Relaxed structures: R-3c AlF3(10-14) on F-43m AlAs(110)

2 cells of AlF3(10-14) on 3 of AlAs(110), with [20-2-1] along [1-1-2]; the film is strained by +2.4% and +0.2% in the plane and −0.9% along its normal. The learned potential PET-MAD placed the film on the substrate, for up to three pairs of terminations. DFT then relaxed up to 6 Å on each side of the interface, with the rest of the substrate held and the rest of the film rigid, and the same atoms of each slab alone.

The strained slab of R-3c AlF3(10-14) alone (32 Al and 96 F atoms), relaxed in r2SCAN+rVV10:
128
Lattice="4.0073 5.6672 0 -8.0146 5.6672 0 0 0 33.6" pbc="T T F"
F -4.725 6.62 6.707
F 0.4 7.248 6.703
F -0.562 3.629 6.796
F -3.823 10.186 6.799
Al -5.07 7.083 8.24
Al 0.94 7.079 8.24
Al -1.024 4.202 8.26
Al -3.115 9.938 8.257
F -2.449 3.101 8.36
F 0.322 5.386 8.389
F -6.462 5.939 8.385
F -3.681 8.228 8.36
F -2.059 5.415 9.086
F 2.406 6.528 9.1
F -6.083 8.279 9.1
F -1.624 9.366 9.084
F -4.377 6.237 9.635
F -0.096 7.45 9.632
F -0.388 3.383 9.69
F -4.09 10.267 9.69
Al -2.973 5.765 10.63
Al -1.001 8.62 10.63
F 0.405 1.245 10.684
Al 1.037 2.93 10.655
F -3.615 4.085 10.655
F 1.632 4.626 10.677
Al 3.01 5.786 10.652
F -2.373 7.457 10.658
F -1.56 5.232 11.609
F 2.037 6.95 11.612
F -5.55 8.067 11.607
F -1.975 9.778 11.605
F 0.078 3.293 12.148
F -3.938 6.14 12.12
F -0.325 7.833 12.12
F -4.339 10.666 12.14
F -2.291 3.32 13.108
Al -0.907 4.468 13.112
F 0.479 5.61 13.116
F -6.298 6.153 13.108
Al -4.914 7.301 13.112
Al 1.097 7.299 13.111
F -3.528 8.443 13.116
Al -2.91 10.133 13.111
F -1.488 1.117 14.107
F -5.495 3.951 14.107
F -1.872 5.63 14.101
F -5.879 8.464 14.101
F -0.245 3.698 14.597
F -4.252 6.532 14.597
F 0.148 7.676 14.594
F -3.86 10.51 14.594
F 0.561 1.476 15.588
Al 1.179 3.166 15.583
F -3.446 4.31 15.588
F 1.799 4.853 15.581
Al -2.828 5.999 15.583
Al 3.183 6.001 15.585
F -2.208 7.687 15.581
Al -0.824 8.835 15.585
F -1.789 1.497 16.574
F -5.796 4.33 16.574
F -1.405 5.484 16.579
F -5.413 8.318 16.579
F 0.23 3.543 17.067
F -3.777 6.376 17.067
F -0.162 8.065 17.069
F -4.17 10.899 17.069
F -2.126 3.553 18.053
Al -0.742 4.701 18.057
F 0.644 5.843 18.061
F -6.133 6.387 18.053
Al -4.749 7.535 18.057
Al 1.262 7.533 18.056
F -3.363 8.677 18.061
Al -2.745 10.366 18.056
F -1.706 5.864 19.046
F -5.714 8.697 19.046
F -1.323 1.351 19.052
F -5.33 4.184 19.052
F -0.08 3.931 19.542
F -4.087 6.765 19.542
F 0.313 7.91 19.539
F -3.695 10.743 19.539
Al -0.659 0.568 20.529
F 0.727 1.71 20.533
Al -4.667 3.401 20.529
Al 1.345 3.399 20.528
F -3.281 4.543 20.533
F 1.964 5.087 20.526
Al -2.663 6.233 20.528
F -2.043 7.92 20.526
F -1.638 1.73 21.522
F -5.645 4.564 21.522
F -1.244 5.699 21.526
F -5.252 8.533 21.526
F 0.4 3.752 22.032
F -3.608 6.585 22.032
F -0.026 8.281 22.038
F -4.033 11.115 22.038
Al -2.602 2.102 23.004
F -1.981 3.796 22.984
Al -6.609 4.936 23.004
Al -0.571 4.913 23.008
F 0.806 6.076 22.99
F -5.988 6.629 22.984
Al -4.578 7.747 23.008
F -3.201 8.91 22.99
F -1.199 1.639 24.008
F -5.207 4.472 24.008
F -1.476 6.081 24.008
F -5.484 8.915 24.008
F 0.494 8.096 24.548
F -3.513 10.929 24.548
F 0.033 4.168 24.558
F -3.974 7.001 24.558
F 0.862 1.936 25.273
F -3.146 4.769 25.273
F 2.11 5.3 25.272
F -1.898 8.133 25.272
Al -0.53 0.793 25.414
Al -4.537 3.626 25.414
Al 1.508 3.606 25.409
Al -2.5 6.439 25.409
F -0.865 1.214 26.964
F 2.015 3.439 26.962
F -4.872 4.048 26.964
F -1.992 6.272 26.962

The interface (59 Al, 27 As and 96 F atoms), relaxed in r2SCAN+rVV10:
182
Lattice="4.0073 5.6672 0 -8.0146 5.6672 0 0 0 51.2" pbc="T T F"
As -2.008 4.08 6.808
As 2 4.08 6.808
As -2.008 9.747 6.808
Al -4.011 5.238 7.487
Al -0.003 5.238 7.487
Al -4.011 10.905 7.487
Al -2.003 2.849 8.93
Al 2.004 2.848 8.93
Al -2.003 8.516 8.93
As -0.001 1.425 9.043
As -4.008 7.093 9.043
As -0.001 7.093 9.043
As -2.003 4.222 11.006
As 2.005 4.222 11.006
Al -4.006 5.652 11.046
Al 0.001 5.652 11.046
As -2.003 9.889 11.006
Al -4.006 11.32 11.046
As 0 1.417 13.029
Al -2.004 2.834 13.029
Al 2.004 2.834 13.029
As -4.007 7.084 13.029
As 0 7.084 13.029
Al -2.004 8.501 13.029
Al 0 0 15.032
As -6.011 4.25 15.032
As -2.004 4.25 15.032
As 2.004 4.25 15.032
Al -4.007 5.667 15.032
Al 0 5.667 15.032
As 0 1.417 17.036
Al -2.004 2.834 17.036
Al 2.004 2.834 17.036
As -4.007 7.084 17.036
As 0 7.084 17.036
Al -2.004 8.501 17.036
As 1.965 4.235 19.016
Al -4 5.641 19.023
Al 3.978 5.629 18.996
Al 0.018 5.701 19.043
As -1.966 4.252 19.084
As -2.011 9.895 19.07
As -0.054 1.309 21.024
Al 1.897 2.767 20.969
As -4.057 7.151 20.952
As 0.1 7.178 21.012
Al -1.975 8.463 21.093
Al -1.937 2.938 21.189
Al -4.073 10.884 22.738
Al -4.103 5.576 22.761
Al 0.123 5.765 22.978
As 1.901 3.954 23.05
As -1.956 4.543 23.091
As -1.934 9.692 23.215
F -0.609 0.591 24.129
F 0.129 7.091 24.325
F -4.096 6.228 24.457
F -0.195 3.235 24.901
F -2.079 7.179 25.393
Al -0.79 8.376 25.384
Al -2.742 5.502 25.474
Al 1.321 3.049 25.615
F -3.467 3.872 25.563
F 2.018 4.786 25.787
Al 3.387 5.968 25.827
F -7.111 6.877 25.811
F -1.329 5.056 26.51
F -5.192 8.117 26.48
F -1.747 9.523 26.474
F -1.655 1.442 26.573
F -0.071 7.655 26.926
F -3.667 6.04 26.954
F -3.95 10.561 27.012
F 0.47 3.275 27.214
F 0.731 5.588 28.03
F -5.95 6.03 27.981
Al -4.61 7.218 27.971
Al 1.31 7.278 28.043
Al -2.562 10.01 28.016
F -2.054 3.28 28.109
Al -0.631 4.397 28.052
F -3.228 8.348 28.068
F -1.243 1.032 29.008
F -5.174 3.853 29.001
F -1.593 5.572 29.016
F -5.603 8.344 29.009
F -3.956 6.421 29.472
F 0.384 7.587 29.52
F -3.56 10.45 29.478
F 0.01 3.649 29.572
F 0.836 1.396 30.504
Al 1.454 3.085 30.499
F -3.172 4.229 30.504
F 2.073 4.773 30.496
Al -2.554 5.919 30.499
Al 3.457 5.921 30.5
F -1.934 7.606 30.496
Al -0.55 8.754 30.5
F -1.515 1.416 31.489
F -5.522 4.25 31.489
F -1.131 5.404 31.495
F -5.139 8.237 31.495
F 0.504 3.462 31.982
F -3.503 6.296 31.982
F 0.111 7.985 31.985
F -3.896 10.818 31.985
Al -2.471 1.785 32.971
F -1.852 3.473 32.969
Al -6.479 4.619 32.971
Al -0.468 4.621 32.972
F 0.918 5.763 32.976
F -5.859 6.306 32.969
Al -4.475 7.454 32.972
F -3.089 8.597 32.976
F -1.049 1.27 33.967
F -5.056 4.104 33.967
F -1.433 5.783 33.962
F -5.44 8.617 33.962
F 0.194 3.851 34.457
F -3.813 6.685 34.457
F 0.587 7.829 34.455
F -3.421 10.663 34.455
Al -0.385 0.487 35.445
F 1.001 1.629 35.449
Al -4.393 3.321 35.445
Al 1.619 3.319 35.444
F -3.007 4.463 35.449
F 2.238 5.006 35.441
Al -2.389 6.152 35.444
F -1.769 7.84 35.441
F -1.35 1.65 36.434
F -5.357 4.483 36.434
F -0.966 5.637 36.44
F -4.973 8.471 36.44
F 0.669 3.696 36.927
F -3.338 6.529 36.927
F 0.276 8.218 36.93
F -3.731 11.052 36.93
Al -2.306 2.018 37.916
F -1.687 3.706 37.914
Al -6.314 4.852 37.916
Al -0.303 4.854 37.917
F 1.083 5.996 37.921
F -5.694 6.54 37.914
Al -4.31 7.688 37.917
F -2.924 8.83 37.921
F -0.898 1.471 38.92
F -4.905 4.304 38.92
F -1.284 6.018 38.909
F -5.292 8.852 38.909
F -3.244 2.378 39.417
F 0.334 4.078 39.428
F -7.251 5.212 39.417
F -3.673 6.912 39.428
Al -0.218 0.691 40.405
F 1.156 1.858 40.382
Al -4.225 3.525 40.405
Al 1.758 3.553 40.401
F -2.851 4.691 40.382
F 2.39 5.236 40.385
Al -2.25 6.387 40.401
F -1.617 8.069 40.385
F -1.121 1.859 41.406
F -5.128 4.692 41.406
F -0.839 5.931 41.396
F -4.846 8.765 41.396
F -3.61 2.779 41.947
F 0.838 3.878 41.94
F -7.617 5.613 41.947
F -3.169 6.712 41.94
F -1.533 3.907 42.675
F 1.233 6.2 42.681
F -5.54 6.741 42.675
F -2.774 9.034 42.681
Al -2.149 2.217 42.807
Al -6.157 5.05 42.807
Al -0.175 5.078 42.804
Al -4.183 7.912 42.804
F -0.538 5.526 44.336
F -4.545 8.359 44.336
F -1.704 2.081 44.386
F -5.711 4.915 44.386

The strained slab of R-3c AlF3(10-14) alone (32 Al and 96 F atoms), relaxed in r2SCAN+rVV10:
128
Lattice="4.0073 5.6672 0 -8.0146 5.6672 0 0 0 33.6" pbc="T T F"
F 3.649 5.229 6.698
F -3.254 5.872 6.687
F 0.535 3.138 6.784
F -0.207 7.921 6.778
Al 1.246 2.888 8.24
Al -2.711 5.701 8.22
Al 3.304 5.695 8.227
Al -0.668 8.493 8.241
F 0.681 1.177 8.343
F -2.093 7.389 8.336
F -3.324 4.006 8.361
F 1.911 4.554 8.366
F -1.71 1.228 9.09
F -5.708 4.04 9.07
F -1.248 5.152 9.086
F -5.276 7.988 9.066
F -3.74 6.074 9.617
F -4.021 10.518 9.625
F 0.272 3.218 9.675
F -0.033 7.675 9.674
Al -0.639 4.407 10.634
F -6.018 6.073 10.636
Al -4.651 7.241 10.61
Al 1.392 7.22 10.638
F -3.256 8.37 10.647
Al -2.613 10.049 10.614
F -2.017 3.248 10.662
F 0.761 5.534 10.665
F -1.193 1.026 11.595
F -5.205 3.852 11.59
F -1.611 5.571 11.596
F -5.623 8.396 11.592
F 0.023 3.622 12.125
F -3.972 6.456 12.099
F 0.443 7.587 12.137
F -3.573 10.428 12.108
F 0.836 1.398 13.1
Al 1.454 3.087 13.095
F -3.171 4.232 13.1
F 2.073 4.775 13.093
Al -2.553 5.921 13.095
Al 3.457 5.923 13.096
F -1.934 7.609 13.093
Al -0.55 8.757 13.096
F -1.515 1.419 14.085
F -5.522 4.252 14.085
F -1.131 5.406 14.091
F -5.138 8.24 14.091
F 0.505 3.464 14.579
F -3.503 6.298 14.579
F 0.112 7.987 14.581
F -3.896 10.821 14.581
Al -2.471 1.787 15.568
F -1.851 3.475 15.565
Al -6.478 4.621 15.568
Al -0.468 4.623 15.569
F 0.918 5.765 15.572
F -5.859 6.309 15.565
Al -4.475 7.457 15.569
F -3.089 8.599 15.572
F -1.048 1.272 16.564
F -5.056 4.106 16.564
F -1.432 5.786 16.558
F -5.439 8.619 16.558
F 0.194 3.853 17.054
F -3.813 6.687 17.054
F 0.587 7.832 17.051
F -3.42 10.665 17.051
Al -0.385 0.489 18.041
F 1.001 1.631 18.045
Al -4.392 3.323 18.041
Al 1.619 3.321 18.04
F -3.006 4.465 18.045
F 2.238 5.009 18.038
Al -2.388 6.154 18.04
F -1.769 7.842 18.038
F -1.349 1.652 19.03
F -5.357 4.486 19.03
F -0.966 5.64 19.036
F -4.973 8.473 19.036
F 0.67 3.698 19.523
F -3.338 6.532 19.523
F 0.277 8.22 19.526
F -3.73 11.054 19.526
Al -2.306 2.021 20.513
F -1.686 3.709 20.51
Al -6.313 4.854 20.513
Al -0.302 4.857 20.514
F 1.083 5.999 20.517
F -5.694 6.542 20.51
Al -4.31 7.69 20.514
F -2.924 8.832 20.517
F -0.898 1.473 21.516
F -4.905 4.306 21.516
F -1.284 6.021 21.506
F -5.291 8.854 21.506
F -3.243 2.381 22.013
F 0.334 4.081 22.025
F -7.251 5.214 22.013
F -3.673 6.914 22.025
Al -0.217 0.693 23.002
F 1.157 1.86 22.978
Al -4.225 3.527 23.002
Al 1.758 3.555 22.998
F -2.851 4.694 22.978
F 2.39 5.238 22.982
Al -2.249 6.389 22.998
F -1.617 8.072 22.982
F -1.12 1.861 24.002
F -5.127 4.694 24.002
F -0.838 5.934 23.992
F -4.846 8.767 23.992
F -3.609 2.781 24.543
F 0.839 3.881 24.536
F -7.616 5.615 24.543
F -3.169 6.714 24.536
F -1.532 3.909 25.271
F 1.233 6.203 25.277
F -5.54 6.743 25.271
F -2.774 9.036 25.277
Al -2.149 2.219 25.404
Al -6.156 5.053 25.404
Al -0.175 5.081 25.4
Al -4.182 7.914 25.4
F -0.538 5.528 26.933
F -4.545 8.362 26.933
F -1.703 2.084 26.982
F -5.711 4.917 26.982

The interface (59 Al, 27 As and 96 F atoms), relaxed in r2SCAN+rVV10:
182
Lattice="4.0073 5.6672 0 -8.0146 5.6672 0 0 0 51.2" pbc="T T F"
As -2.008 4.08 6.703
As 2 4.08 6.703
As -2.008 9.747 6.703
Al -4.011 5.238 7.382
Al -0.003 5.238 7.382
Al -4.011 10.905 7.382
Al -2.003 2.849 8.825
Al 2.004 2.848 8.825
Al -2.003 8.516 8.825
As -0.001 1.425 8.938
As -4.008 7.093 8.938
As -0.001 7.093 8.938
As -2.003 4.222 10.902
As 2.005 4.222 10.902
Al -4.006 5.652 10.941
Al 0.001 5.652 10.941
As -2.003 9.889 10.902
Al -4.006 11.32 10.941
As 0 1.417 12.924
Al -2.004 2.834 12.924
Al 2.004 2.834 12.924
As -4.007 7.084 12.924
As 0 7.084 12.924
Al -2.004 8.501 12.924
Al 0 0 14.928
As -6.011 4.25 14.928
As -2.004 4.25 14.928
As 2.004 4.25 14.928
Al -4.007 5.667 14.928
Al 0 5.667 14.928
As 0 1.417 16.931
Al -2.004 2.834 16.931
Al 2.004 2.834 16.931
As -4.007 7.084 16.931
As 0 7.084 16.931
Al -2.004 8.501 16.931
As -2.021 4.233 18.91
Al -3.983 5.686 18.906
Al -0.033 5.669 18.945
Al -4.002 11.283 18.892
As -5.97 4.247 18.986
As 1.976 4.226 18.988
As -0.05 1.39 20.842
As -3.931 7.198 20.834
Al -2.06 2.795 20.894
As -0.041 7.043 20.989
Al -6.04 8.415 21
Al -1.931 8.614 21.108
Al -3.801 5.607 22.62
Al -0.098 5.298 22.704
Al 3.907 5.542 22.711
As -2.071 3.96 22.959
As 2.019 4.046 23.095
As -5.943 4.53 23.111
F -3.434 6.857 23.974
F -0.488 0.993 24.064
F -0.175 5.53 24.509
F -0.229 8.185 24.528
F 0.204 2.798 25.423
Al -5.022 3.754 25.402
Al 0.962 4.432 25.456
F -3.69 5.103 25.604
Al -0.934 1.497 25.668
F 1.774 6.008 25.731
Al -3.164 6.794 25.694
F -2.527 8.433 25.671
F 0.044 0.399 26.589
F -4.525 7.365 26.603
F -4.208 3.037 26.849
F 2.067 3.742 26.8
F -0.254 4.699 26.761
F -5.832 4.933 26.778
F -1.98 6.465 26.945
F -1.731 2.359 26.97
Al -7.018 5.483 28.006
Al -5.098 8.357 28.026
F -3.729 9.501 27.993
Al -3.082 2.704 28.134
Al -1.02 5.495 28.131
F -6.44 7.191 28.108
F -2.438 4.381 28.169
F 0.36 6.66 28.152
F -0.4 0.356 29.092
F -4.078 7.257 29.088
F -4.42 3.164 29.207
F -0.096 4.367 29.154
F -2.02 2.299 29.529
F 2.252 3.524 29.48
F -6.026 5.093 29.46
F -1.718 6.356 29.543
Al -1.101 1.178 30.579
F 0.286 2.324 30.584
Al -5.108 4.011 30.579
Al 0.901 4.011 30.58
F -3.721 5.157 30.584
F 1.522 5.698 30.577
Al -3.106 6.845 30.58
F -2.485 8.532 30.577
F -0.517 4.533 31.57
F 3.866 5.676 31.575
F -4.524 7.366 31.57
F -0.141 8.509 31.575
F -1.772 1.947 32.063
F 1.847 3.644 32.065
F -5.78 4.781 32.063
F -2.16 6.477 32.065
F -2.568 4.165 33.049
F -6.575 6.998 33.049
Al -3.189 2.477 33.053
Al -7.196 5.311 33.053
Al -1.183 5.311 33.052
F 0.204 6.457 33.056
Al -5.19 8.145 33.052
F -3.804 9.291 33.056
F -0.223 4.142 34.048
F 3.408 5.833 34.042
F -4.231 6.976 34.048
F -0.599 8.666 34.042
F -2.243 2.11 34.538
F 2.152 3.247 34.535
F -6.25 4.944 34.538
F -1.855 6.081 34.535
Al -1.266 0.944 35.524
F 0.121 2.09 35.529
Al -5.273 3.778 35.524
Al 0.736 3.777 35.525
F -3.886 4.924 35.529
F 1.357 5.465 35.522
Al -3.271 6.611 35.525
F -2.65 8.299 35.522
F -0.682 4.299 36.514
F 3.701 5.442 36.52
F -4.689 7.133 36.514
F -0.306 8.276 36.52
F -1.938 1.714 37.008
F 1.682 3.41 37.01
F -5.945 4.547 37.008
F -2.325 6.244 37.01
F -2.733 3.931 37.994
Al -1.348 5.078 37.997
F 0.039 6.224 38.001
F -6.74 6.765 37.994
Al -5.356 7.912 37.997
Al 0.653 7.911 37.998
F -3.969 9.057 38.001
Al -3.354 10.745 37.998
F -0.38 3.931 39.029
F 3.244 5.626 38.981
F -4.387 6.765 39.029
F -0.763 8.46 38.981
F -2.404 1.897 39.499
F 2.001 3.024 39.495
F -6.411 4.73 39.499
F -2.006 5.857 39.495
F -0.03 1.862 40.458
Al 0.597 3.546 40.493
F -4.038 4.695 40.458
F 1.209 5.229 40.454
Al -3.411 6.38 40.493
Al 2.577 6.401 40.467
F -2.799 8.063 40.454
Al -1.43 9.234 40.467
F -0.81 4.003 41.504
F 3.472 5.232 41.47
F -4.817 6.837 41.504
F -0.535 8.066 41.47
F -2.042 1.482 42.004
F 1.504 3.233 42.032
F -6.049 4.315 42.004
F -2.503 6.067 42.032
F -2.884 3.711 42.738
F -0.098 6.004 42.731
F -6.891 6.545 42.738
F -4.105 8.837 42.731
Al -1.502 4.872 42.901
Al -5.51 7.705 42.901
Al 0.501 7.7 42.861
Al -3.506 10.534 42.861
F 0.089 7.847 44.443
F -3.918 10.68 44.443
F -1.288 4.603 44.503
F -5.295 7.436 44.503
